Relaxed surfaces of ISn2Cu4 (R-3m)

Miller indices refer to the conventional cell with roughly a = 4.2 Å, c = 27.3 Å. A slab's termination, or an adsorbate's site, needn't be the most stable one. Unless it was free, the lattice is the bulk crystal's, which may come from another functional.

A (0001) slab (16 Cu, 4 I and 8 Sn atoms), relaxed in r2SCAN+rVV10 with the first 18 atoms held:
28
Lattice="4.0384 0 0 0 6.9947 0 0 0 33.7733" pbc="T T F"
Cu 0 0 11.596
Cu 2.019 3.497 11.596
Cu 0 2.332 12.431
Cu 2.019 5.829 12.431
Cu 2.019 1.166 13.199
Cu 0 4.663 13.199
Sn 0 0 14.4
Sn 2.019 3.497 14.4
I 0 2.332 16.887
I 2.019 5.829 16.887
Sn 2.019 1.166 19.373
Sn 0 4.663 19.373
Cu 0 0 20.574
Cu 2.019 3.497 20.574
Cu 0 2.332 21.343
Cu 2.019 5.829 21.343
Cu 2.019 1.166 22.177
Cu 0 4.663 22.177
I 0 6 7.24
Sn 2.019 5.882 9.578
Sn 0 2.326 9.681
Cu 2.019 1.153 10.814
Cu 0 4.669 10.835
Cu 2.019 3.492 22.938
Cu 0 0.013 22.959
Sn 2.019 5.835 24.092
Sn 0 2.279 24.195
I 2.019 2.161 26.533

A (0001) slab (8 Cu, 2 I and 4 Sn atoms), relaxed in r2SCAN+rVV10 with the first 6 atoms held:
14
Lattice="4.0384 0 0 -2.0192 3.4974 0 0 0 31.2866" pbc="T T F"
Cu 0 0 11.596
Cu 0 2.332 12.431
Cu 2.019 1.166 13.199
Sn 0 0 14.4
I 0 2.332 16.887
Sn 2.019 1.166 19.373
I 0 0 7.315
Sn 0 2.332 9.512
Cu 2.019 1.166 10.824
Cu 0 0 20.586
Cu 0 2.332 21.316
Cu 2.019 1.166 22.192
Cu 0 0 22.952
Sn 0 2.332 24.056
